Relaxed structures from a DFT study of Hf(OMe)4 adsorbed on bare TiN(100)

They can include metastable forms and reference structures, such as a clean host or a free molecule. Learned potentials proposed many of the starting structures, and made any amorphous part.

A slab (C4H12HfN52O4Ti52), relaxed in r2SCAN+rVV10 with the first 52 atoms held:
125
Lattice="10.77 0 0 0 10.77 0 0 0 30" pbc="T T F"
N 0 0 5
Ti 2.071 0.414 5
N 4.142 0.828 5
Ti 6.213 1.243 5
N 8.285 1.657 5
Ti 10.356 2.071 5
N 1.657 2.485 5
Ti 3.728 2.9 5
N 5.799 3.314 5
Ti 7.87 3.728 5
N 9.941 4.142 5
Ti 1.243 4.557 5
N 3.314 4.971 5
Ti 5.385 5.385 5
N 7.456 5.799 5
Ti 9.527 6.213 5
N 0.828 6.628 5
Ti 2.9 7.042 5
N 4.971 7.456 5
Ti 7.042 7.87 5
N 9.113 8.285 5
Ti 0.414 8.699 5
N 2.485 9.113 5
Ti 4.557 9.527 5
N 6.628 9.941 5
Ti 8.699 10.356 5
Ti 0 0 7.112
N 2.071 0.414 7.112
Ti 4.142 0.828 7.112
N 6.213 1.243 7.112
Ti 8.285 1.657 7.112
N 10.356 2.071 7.112
Ti 1.657 2.485 7.112
N 3.728 2.9 7.112
Ti 5.799 3.314 7.112
N 7.87 3.728 7.112
Ti 9.941 4.142 7.112
N 1.243 4.557 7.112
Ti 3.314 4.971 7.112
N 5.385 5.385 7.112
Ti 7.456 5.799 7.112
N 9.527 6.213 7.112
Ti 0.828 6.628 7.112
N 2.9 7.042 7.112
Ti 4.971 7.456 7.112
N 7.042 7.87 7.112
Ti 9.113 8.285 7.112
N 0.414 8.699 7.112
Ti 2.485 9.113 7.112
N 4.557 9.527 7.112
Ti 6.628 9.941 7.112
N 8.699 10.356 7.112
Ti 2.057 0.386 9.225
N 4.138 0.825 9.234
Ti 6.218 1.252 9.209
N 8.287 1.653 9.231
Ti 10.358 2.046 9.229
N 1.657 2.485 9.236
Ti 3.737 2.895 9.208
N 5.799 3.314 9.229
Ti 7.862 3.733 9.211
N 9.942 4.142 9.234
Ti 1.24 4.583 9.23
N 3.311 4.975 9.232
Ti 5.382 5.377 9.209
N 7.461 5.803 9.232
Ti 9.541 6.24 9.224
N 0.824 6.63 9.248
Ti 2.873 7.056 9.223
N 4.972 7.456 9.233
Ti 7.069 7.872 9.231
N 9.116 8.289 9.248
N 2.483 9.109 9.249
Ti 4.531 9.525 9.228
N 6.627 9.942 9.234
Ti 8.726 10.344 9.223
N 0.004 10.768 9.249
Ti 0.415 8.7 9.334
Ti 4.142 0.848 11.22
Ti 8.263 1.66 11.216
Ti 1.67 2.51 11.219
Ti 5.799 3.314 11.223
Ti 9.931 4.116 11.215
Ti 3.335 4.969 11.216
Ti 7.454 5.78 11.217
Ti 4.999 7.443 11.214
Ti 6.601 9.954 11.215
Ti 10.761 0.122 11.335
N 2.087 0.435 11.347
N 9.511 6.192 11.346
Ti 0.846 6.508 11.332
N 2.923 7.025 11.338
Ti 8.992 8.279 11.332
Ti 2.606 9.126 11.334
N 8.676 10.373 11.338
N 6.213 1.253 11.377
N 10.346 2.1 11.385
N 3.739 2.9 11.376
N 7.861 3.728 11.379
N 1.256 4.53 11.386
N 5.386 5.375 11.377
N 7.015 7.862 11.387
N 0.415 8.7 11.425
N 4.583 9.539 11.384
Hf 0.417 8.703 13.406
O 0.795 6.674 13.538
O 9.171 8.277 13.54
O 2.447 9.026 13.528
O 10.715 10.705 13.529
H 10.202 5.168 13.946
H 8.21 6.488 13.945
H 8.732 0.258 14.02
H 9.783 1.702 14.02
H 4.439 8.818 13.995
H 3.477 7.313 14.061
H 1.14 4.76 14.214
H 7.261 7.957 14.239
C 9.736 0.634 14.261
C 0.398 5.561 14.298
C 8.266 7.526 14.305
C 3.466 8.392 14.266
H 9.902 0.517 15.338
H 3.315 8.543 15.341
H 0.289 5.827 15.356
H 8.569 7.499 15.359

A slab (C4H12HfN52O4Ti52), relaxed in rev-vdW-DF2 with the first 52 atoms held:
125
Lattice="10.7851 0 0 0 10.7851 0 0 0 30.042" pbc="T T F"
N 0 0 5.007
Ti 2.074 0.415 5.007
N 4.148 0.829 5.007
Ti 6.222 1.245 5.007
N 8.297 1.659 5.007
Ti 10.37 2.074 5.007
N 1.659 2.489 5.007
Ti 3.733 2.904 5.007
N 5.807 3.319 5.007
Ti 7.881 3.733 5.007
N 9.955 4.148 5.007
Ti 1.245 4.563 5.007
N 3.319 4.978 5.007
Ti 5.393 5.393 5.007
N 7.466 5.807 5.007
Ti 9.54 6.222 5.007
N 0.829 6.637 5.007
Ti 2.904 7.052 5.007
N 4.978 7.466 5.007
Ti 7.052 7.881 5.007
N 9.126 8.297 5.007
Ti 0.415 8.711 5.007
N 2.489 9.126 5.007
Ti 4.563 9.54 5.007
N 6.637 9.955 5.007
Ti 8.711 10.37 5.007
Ti 0 0 7.122
N 2.074 0.415 7.122
Ti 4.148 0.829 7.122
N 6.222 1.245 7.122
Ti 8.297 1.659 7.122
N 10.37 2.074 7.122
Ti 1.659 2.489 7.122
N 3.733 2.904 7.122
Ti 5.807 3.319 7.122
N 7.881 3.733 7.122
Ti 9.955 4.148 7.122
N 1.245 4.563 7.122
Ti 3.319 4.978 7.122
N 5.393 5.393 7.122
Ti 7.466 5.807 7.122
N 9.54 6.222 7.122
Ti 0.829 6.637 7.122
N 2.904 7.052 7.122
Ti 4.978 7.466 7.122
N 7.052 7.881 7.122
Ti 9.126 8.297 7.122
N 0.415 8.711 7.122
Ti 2.489 9.126 7.122
N 4.563 9.54 7.122
Ti 6.637 9.955 7.122
N 8.711 10.37 7.122
Ti 2.05 0.412 9.237
N 4.148 0.83 9.245
Ti 6.25 1.23 9.236
Ti 10.356 2.047 9.236
N 1.655 2.486 9.247
Ti 3.736 2.912 9.218
N 5.81 3.314 9.247
Ti 7.884 3.709 9.238
N 9.956 4.149 9.245
Ti 1.252 4.56 9.218
N 3.318 4.978 9.243
Ti 5.385 5.396 9.218
N 7.466 5.807 9.245
Ti 9.538 6.247 9.237
N 0.827 6.641 9.247
Ti 2.901 7.044 9.218
N 4.982 7.469 9.247
Ti 7.066 7.909 9.236
Ti 0.387 8.725 9.236
N 2.489 9.126 9.245
Ti 4.587 9.543 9.237
N 8.3 1.657 9.261
N 9.122 8.298 9.261
N 6.639 9.96 9.261
Ti 8.711 10.37 9.339
N 10.783 10.781 9.261
Ti 4.122 0.844 11.227
Ti 1.661 2.509 11.233
Ti 5.787 3.32 11.233
Ti 9.97 4.174 11.227
Ti 3.318 4.978 11.238
Ti 7.452 5.781 11.227
Ti 0.85 6.635 11.233
Ti 4.976 7.446 11.233
Ti 2.515 9.111 11.227
Ti 0.12 0.012 11.346
Ti 8.284 1.779 11.346
Ti 9.138 8.176 11.347
Ti 6.517 9.943 11.346
N 2.101 0.426 11.399
N 6.2 1.261 11.36
N 10.387 2.096 11.36
N 3.733 2.914 11.391
N 7.87 3.76 11.4
N 1.254 4.563 11.391
N 5.382 5.393 11.391
N 9.552 6.195 11.4
N 2.903 7.042 11.391
N 7.035 7.859 11.36
N 0.437 8.695 11.36
N 4.536 9.53 11.399
N 8.711 10.37 11.436
Hf 8.711 10.37 13.428
O 8.348 1.622 13.561
O 9.074 8.334 13.561
O 6.674 10.008 13.561
O 10.748 10.733 13.561
H 5.535 0.88 14.097
H 10.005 2.765 14.093
H 8.421 3.621 14.097
H 8.996 6.335 14.093
H 7.416 7.196 14.098
H 1.102 9.077 14.099
H 4.675 10.085 14.091
H 1.963 10.657 14.091
C 8.926 2.665 14.323
C 8.495 7.291 14.324
C 1.007 10.156 14.323
C 5.631 10.585 14.323
H 8.818 2.463 15.404
H 8.61 7.491 15.405
H 0.808 10.272 15.404
H 5.829 10.471 15.403

A slab (C4H12HfN52O4Ti52), relaxed in vdW-DF2 with the first 52 atoms held:
125
Lattice="11.0371 0 0 0 11.0371 0 0 0 30.744" pbc="T T F"
N 0 0 5.124
Ti 2.122 0.424 5.124
N 4.245 0.849 5.124
Ti 6.367 1.274 5.124
N 8.491 1.698 5.124
Ti 10.613 2.122 5.124
N 1.698 2.547 5.124
Ti 3.821 2.972 5.124
N 5.943 3.396 5.124
Ti 8.065 3.821 5.124
N 10.188 4.245 5.124
Ti 1.274 4.67 5.124
N 3.396 5.094 5.124
Ti 5.519 5.519 5.124
N 7.641 5.943 5.124
Ti 9.763 6.367 5.124
N 0.849 6.792 5.124
Ti 2.972 7.217 5.124
N 5.094 7.641 5.124
Ti 7.217 8.065 5.124
N 9.339 8.491 5.124
Ti 0.424 8.915 5.124
N 2.547 9.339 5.124
Ti 4.67 9.763 5.124
N 6.792 10.188 5.124
Ti 8.915 10.613 5.124
Ti 0 0 7.288
N 2.122 0.424 7.288
Ti 4.245 0.849 7.288
N 6.367 1.274 7.288
Ti 8.491 1.698 7.288
N 10.613 2.122 7.288
Ti 1.698 2.547 7.288
N 3.821 2.972 7.288
Ti 5.943 3.396 7.288
N 8.065 3.821 7.288
Ti 10.188 4.245 7.288
N 1.274 4.67 7.288
Ti 3.396 5.094 7.288
N 5.519 5.519 7.288
Ti 7.641 5.943 7.288
N 9.763 6.367 7.288
Ti 0.849 6.792 7.288
N 2.972 7.217 7.288
Ti 5.094 7.641 7.288
N 7.217 8.065 7.288
Ti 9.339 8.491 7.288
N 0.424 8.915 7.288
Ti 2.547 9.339 7.288
N 4.67 9.763 7.288
Ti 6.792 10.188 7.288
N 8.915 10.613 7.288
Ti 3.824 2.982 9.428
Ti 1.284 4.666 9.427
Ti 5.508 5.522 9.428
Ti 2.968 7.206 9.428
Ti 2.091 0.421 9.453
N 4.244 0.85 9.469
Ti 6.407 1.252 9.463
N 8.495 1.694 9.494
Ti 10.592 2.083 9.463
N 1.693 2.544 9.471
N 5.946 3.39 9.471
Ti 8.069 3.789 9.454
N 10.189 4.246 9.469
N 3.396 5.094 9.465
N 7.64 5.941 9.469
Ti 9.76 6.398 9.453
N 0.846 6.798 9.471
N 5.1 7.644 9.471
Ti 7.238 8.105 9.463
N 9.334 8.494 9.494
Ti 0.385 8.935 9.463
N 2.549 9.338 9.469
Ti 4.701 9.767 9.453
N 6.796 10.193 9.494
N 11.033 11.032 9.494
Ti 8.915 10.613 9.584
Ti 4.201 0.874 11.489
Ti 1.695 2.582 11.498
Ti 5.908 3.393 11.498
Ti 10.213 4.289 11.489
Ti 3.396 5.094 11.505
Ti 7.616 5.899 11.489
Ti 0.884 6.795 11.498
Ti 5.097 7.606 11.498
Ti 2.591 9.314 11.489
Ti 0.162 0.007 11.635
N 6.338 1.292 11.616
Ti 8.483 1.859 11.635
N 10.632 2.152 11.616
N 3.818 2.984 11.643
N 1.286 4.672 11.642
N 5.506 5.516 11.643
N 2.974 7.204 11.643
N 7.198 8.036 11.616
Ti 9.346 8.328 11.635
N 0.454 8.896 11.616
Ti 6.63 10.181 11.635
N 2.153 0.438 11.663
N 8.052 3.851 11.663
N 9.777 6.337 11.663
N 4.639 9.75 11.663
N 8.915 10.612 11.742
Hf 8.915 10.612 13.754
O 8.534 1.646 13.885
O 9.294 8.541 13.885
O 6.844 10.232 13.885
O 10.986 10.992 13.885
H 5.674 0.799 14.541
H 10.135 2.823 14.537
H 8.544 3.634 14.492
H 9.277 6.55 14.483
H 7.691 7.37 14.54
H 1.125 9.39 14.535
H 4.854 10.25 14.487
H 1.938 10.98 14.489
C 9.06 2.695 14.716
C 8.767 7.49 14.714
C 0.999 10.465 14.715
C 5.795 10.76 14.716
H 8.905 2.453 15.774
H 8.929 7.727 15.772
H 0.759 10.62 15.773
H 6.034 10.598 15.773
